Relaxed surfaces of Zn3Be9As4Te6 (C222)

Miller indices refer to the conventional cell with roughly a = 5.6 Å, b = 28.1 Å, c = 5.6 Å. A slab's termination, or an adsorbate's site, needn't be the most stable one. Unless it was free, the lattice is the bulk crystal's, which may come from another functional.

A (111) slab (12 As, 27 Be, 18 Te and 9 Zn atoms), relaxed in r2SCAN with the first 22 atoms held:
66
Lattice="7.9175 0 0 1.9796 14.1901 0 0 0 25.6342" pbc="T T F"
Zn 0 0 11.05
Zn 3.959 0 11.05
As 5.938 1.505 11.129
As 1.979 1.468 11.39
Be 3.959 2.741 11.436
Be 7.917 2.74 11.436
Te 1.984 6.956 12.035
Te 5.933 6.958 12.025
Be 3.959 8.381 12.231
Be 7.917 8.356 12.227
As 2.111 12.428 12.801
As 5.806 12.428 12.801
Be 3.959 13.914 13.01
Zn 7.917 13.914 13.01
Te 3.974 3.858 13.594
Te 7.901 3.858 13.591
Be 1.979 5.257 13.789
Be 5.938 5.282 13.793
Te 3.96 9.502 14.403
Te 7.916 9.506 14.372
Be 1.979 10.897 14.584
Be 5.938 10.898 14.584
As 5.939 2.125 6.912
As 1.979 2.007 7.059
Zn 4.068 0.633 7.47
Zn 7.809 0.632 7.467
Be 3.946 2.964 7.814
Be 7.93 2.965 7.817
Te 1.974 7.469 7.915
Te 5.944 7.461 7.919
Be 3.959 8.489 8.686
Be 7.917 8.504 8.705
As 1.854 12.927 8.894
As 6.063 12.926 8.894
Zn 1.979 0.21 9.158
Be 5.938 0.018 9.351
Te 3.951 4.445 9.65
Te 7.925 4.446 9.653
Be 1.98 5.887 9.803
Be 5.937 5.872 9.803
Te 3.958 10.075 10.448
Te 7.918 10.072 10.49
Be 1.983 11.466 10.672
Be 5.935 11.465 10.673
Zn 1.962 13.697 14.865
Zn 5.956 13.696 14.865
As 1.979 0.977 15.134
Be 3.947 2.229 15.441
Be 7.928 2.229 15.44
As 5.938 0.925 15.461
Te 1.978 6.425 15.956
Te 5.939 6.424 15.967
Be 3.959 7.837 16.228
Be 7.917 7.844 16.217
Zn 3.958 13.149 16.634
Be 7.917 13.138 16.574
As 1.865 11.979 16.712
As 6.052 11.979 16.714
Be 1.978 4.427 17.226
Be 5.939 4.41 17.223
Te 3.949 3.208 17.691
Te 7.927 3.205 17.691
Be 1.956 10.087 17.801
Be 5.962 10.086 17.801
Te 7.918 8.895 18.419
Te 3.958 8.957 18.395

A (111) slab (12 As, 27 Be, 18 Te and 9 Zn atoms), relaxed in r2SCAN with the first 22 atoms held:
66
Lattice="7.9175 0 0 1.9796 14.1901 0 0 0 25.4388" pbc="T T F"
Te 3.975 4.962 11.052
Te 7.902 4.963 11.05
Be 1.98 6.362 11.248
Be 5.939 6.386 11.252
Te 7.917 10.61 11.831
Te 3.961 10.606 11.862
Be 1.98 12.001 12.043
Be 5.939 12.003 12.043
Zn 3.959 0.552 12.429
Zn 7.918 0.552 12.429
As 1.98 2.057 12.508
As 5.939 2.02 12.769
Be 3.959 3.292 12.815
Be 7.918 3.293 12.815
Te 1.975 7.51 13.404
Te 5.943 7.509 13.414
Be 3.959 8.909 13.606
Be 7.918 8.933 13.609
As 1.848 12.98 14.179
As 6.07 12.98 14.18
Zn 1.98 0.276 14.389
Be 5.938 0.276 14.389
Te 3.949 5.456 6.923
Te 7.927 5.458 6.924
Be 1.981 6.495 7.709
Be 5.937 6.471 7.712
Te 3.959 11.103 7.767
Te 7.919 11.153 7.804
Zn 3.969 1.238 8.491
Zn 7.908 1.238 8.493
As 5.938 2.607 8.612
Be 2.002 12.089 8.666
Be 5.917 12.088 8.667
As 1.98 2.531 8.849
Be 3.942 3.898 8.8
Be 7.935 3.897 8.799
Te 1.981 8.076 9.482
Te 5.938 8.077 9.471
Be 3.96 9.504 9.627
Be 7.918 9.499 9.614
As 2.103 13.628 10.228
As 5.812 13.628 10.227
Be 1.979 0.856 10.456
Zn 5.937 0.893 10.463
Te 3.941 4.436 14.978
Te 7.936 4.434 14.981
Be 5.939 5.836 15.245
Be 1.979 5.865 15.253
Te 3.959 10.043 15.758
Te 7.917 10.048 15.805
Be 5.926 11.412 16.148
Be 1.991 11.411 16.15
Be 3.948 2.478 16.3
Be 7.929 2.476 16.301
Zn 2.017 14.051 16.371
Zn 5.903 14.051 16.371
As 5.938 1.513 16.672
As 1.98 1.557 16.94
Be 3.96 8.043 17.032
Be 7.916 8.03 17.046
Te 1.984 6.83 17.51
Te 5.934 6.817 17.496
Be 3.96 13.669 17.943
Zn 7.918 13.532 18.067
As 2.131 12.427 18.162
As 5.788 12.426 18.161

A (150) slab (12 As, 27 Be, 18 Te and 9 Zn atoms), relaxed in r2SCAN with the first 22 atoms held:
66
Lattice="5.5982 0 0 0 19.8332 0 0 0 24.3461" pbc="T T F"
As 1.493 17.848 11.097
Zn 0 0 11.23
Be 2.799 0 11.23
Be 2.799 3.937 11.2
Te 1.387 5.914 11.209
Be 2.799 7.91 11.207
Te 1.406 9.917 11.23
Be 2.799 11.923 11.253
Te 1.387 13.919 11.251
Be 2.799 15.896 11.26
As 1.493 1.985 11.364
As 4.105 0.141 13.215
Be 0 1.96 13.183
Te 4.211 3.953 13.177
Be 0 5.952 13.208
Te 4.192 7.941 13.213
Be 0 9.93 13.219
Te 4.211 11.929 13.249
Be 0 13.922 13.244
As 4.105 15.741 13.212
Zn 0 17.858 13.213
Zn 2.799 17.858 13.213
As 1.725 2.076 7.083
Te 1.254 9.875 7.051
Te 1.307 13.895 7.091
Te 1.287 17.902 7.089
Zn 0.039 3.892 7.248
As 1.442 5.805 7.309
Be 2.441 0.033 7.72
Be 2.275 7.812 7.663
Be 2.4 11.862 7.69
Be 2.415 15.901 7.722
Be 2.669 4.048 7.756
Zn 0.045 1.984 9.247
Be 0.086 5.927 9.167
Te 4.17 7.877 9.168
Be 5.591 9.884 9.162
Te 4.199 11.898 9.241
Be 0.013 13.893 9.178
Be 0.024 17.887 9.185
As 4.177 19.729 9.175
Zn 2.842 2.023 9.298
As 4.252 4.101 9.324
Te 4.218 15.899 9.274
As 1.636 13.891 14.976
Zn 0.056 15.851 15.133
Te 1.409 1.944 15.175
Be 2.817 3.952 15.241
Te 1.403 5.956 15.205
Be 2.875 15.863 15.205
Be 2.837 19.8 15.25
Be 2.783 7.979 15.285
Te 1.352 9.992 15.268
Be 2.893 11.93 15.289
As 1.576 17.832 15.408
Be 5.224 1.991 16.725
Be 5.196 5.983 16.744
Be 5.291 17.873 16.669
Be 5.059 10.009 16.772
Zn 5.552 13.722 16.764
Zn 2.828 13.945 17.135
As 4.324 15.909 17.209
Te 4.09 3.969 17.345
As 4.081 11.917 17.277
Te 4.136 19.817 17.324
Te 4.049 7.957 17.391

A (041) slab (12 As, 27 Be, 18 Te and 9 Zn atoms), relaxed in r2SCAN with the first 24 atoms held:
66
Lattice="5.5988 0 0 -2.7994 17.9666 0 0 0 27.3947" pbc="T T F"
Zn 0 14.478 11.508
Zn 2.799 14.478 11.508
As -1.493 16.582 11.74
Be 2.799 0.421 11.972
Te 1.41 2.4 12.2
Be 2.799 4.389 12.389
Te 1.4 6.371 12.608
Be 2.799 8.363 12.801
Te 1.389 10.348 13.025
Be 2.799 12.314 13.232
As 1.493 14.235 13.611
Zn 0 16.222 13.697
Be 2.799 16.222 13.697
As 4.292 0.243 13.784
Be 0 2.164 14.162
Te 4.189 4.13 14.37
Be 0 6.115 14.593
Te 4.199 8.107 14.786
Be 0 10.089 15.006
Te -1.389 12.078 15.195
Be 0 14.057 15.422
As -1.493 15.863 15.654
Zn 0 0 15.886
Zn 2.799 0 15.886
Zn 0.022 11.279 7.443
As -1.45 13.09 7.364
Te -1.434 16.873 7.647
Te 1.303 2.86 8.048
Be -0.231 14.867 8.025
Be 2.443 0.828 8.464
Te 1.299 6.822 8.458
Be 2.422 4.771 8.874
As 1.503 10.715 9.168
Be 2.828 12.632 9.251
As 1.608 14.677 9.331
Be 2.377 8.715 9.362
Zn -0.086 12.853 9.467
Be 2.868 16.613 9.712
Te 4.226 0.606 9.999
Be 0.04 2.6 10.148
Te 4.221 4.587 10.407
Be 0.024 6.579 10.556
Te 4.231 8.564 10.825
Be 0.011 10.598 10.993
As -1.57 12.318 11.306
As 1.392 2.041 15.99
Be 2.841 3.824 16.306
Te 1.413 5.866 16.608
Be 2.827 7.866 16.846
Te 1.418 9.859 16.99
Be 2.835 11.855 17.245
Te 1.417 13.844 17.399
Be -0.022 1.719 17.841
Be 2.809 15.826 17.767
As 1.485 17.697 17.977
As 4.304 3.626 18.147
Be -0.455 5.671 18.118
Zn 1.964 2.965 18.388
Be -0.381 9.665 18.523
Te 4.085 7.612 18.947
Be -0.366 13.615 18.931
Be -0.475 17.596 19.121
Te -1.503 11.58 19.345
Zn 3.842 1.659 19.703
Te -1.434 15.536 19.768
As 1.334 1.395 20.061
